Relaxed point defects in TaNbC2 (Fd-3m)

Each is one defect in a periodic cell, named by the atoms that it adds and removes. Nearby atoms may have rearranged, and its site needn't be the most stable one. Unless it was free, the lattice is the bulk crystal's, which may come from another functional.

One interstitial H atom (C32HNb16Ta16), relaxed in r2SCAN with the lattice free:
65
Lattice="-0.0061 0.0061 -8.9608 8.9608 0.0061 0.0061 8.9486 -8.9486 -8.9486" pbc="T T T"
C 8.959 -8.943 -15.703
C 8.926 -6.701 -13.461
C 15.647 -8.938 -13.424
Nb 11.182 -6.724 -13.445
C 13.435 -6.72 -13.427
Ta 15.659 -6.71 -13.436
Nb 11.135 -8.909 -11.361
C 13.425 -8.935 -11.202
Nb 8.946 -6.72 -11.206
C 11.191 -6.7 -11.191
Ta 13.418 -6.738 -11.195
C 15.65 -6.72 -11.212
Nb 6.693 -4.468 -11.208
C 8.951 -4.464 -11.218
Ta 11.191 -4.487 -11.198
C 13.412 -4.483 -11.189
C 8.965 -6.74 -8.951
C 13.414 -6.7 -8.968
Nb 15.668 -6.724 -8.959
Ta 11.183 -6.649 -8.96
C 6.692 -4.467 -8.952
Nb 8.955 -4.482 -8.965
C 11.199 -4.511 -8.976
Ta 13.421 -4.487 -8.967
Ta 6.718 -2.235 -8.974
C 8.931 -2.229 -8.975
C 11.133 -8.908 -8.91
Nb 13.584 -8.909 -8.911
Nb 11.141 -2.398 -8.918
C 4.47 -2.245 -8.949
Ta 4.463 -2.238 -6.752
C 6.723 -6.707 -6.709
Ta 8.947 -6.722 -6.724
C 11.174 -6.74 -6.742
Nb 13.429 -6.72 -6.723
C 4.481 -4.47 -6.734
Ta 6.704 -4.479 -6.724
C 8.932 -4.498 -6.709
Nb 11.188 -4.482 -6.732
C 6.695 -2.255 -6.734
C 2.237 -2.235 -6.714
Nb 8.952 -2.243 -6.729
Ta 2.229 -0.004 -6.663
C 4.46 -0.012 -6.714
Nb 6.713 -0.002 -6.738
C 6.719 -4.494 -4.496
Ta 8.947 -4.479 -4.481
C 11.175 -4.467 -4.469
Nb 13.431 -4.468 -4.47
C 8.957 -2.255 -4.472
C 4.457 -2.232 -4.497
Nb 6.699 -2.245 -4.476
Ta 11.197 -2.235 -4.495
C 2.244 -0.019 -4.525
Ta 4.467 -0.011 -4.501
Nb 8.962 -0.002 -4.49
Nb 4.441 -2.215 -2.218
C 6.72 -2.232 -2.234
Ta 8.975 -2.238 -2.24
C 11.172 -2.245 -2.247
Ta 6.724 -0.011 -2.244
C 8.937 -0.012 -2.237
H 2.83 -0.605 -0.607
C 6.748 -0.019 -0.021
Ta 8.886 -0.004 -0.006
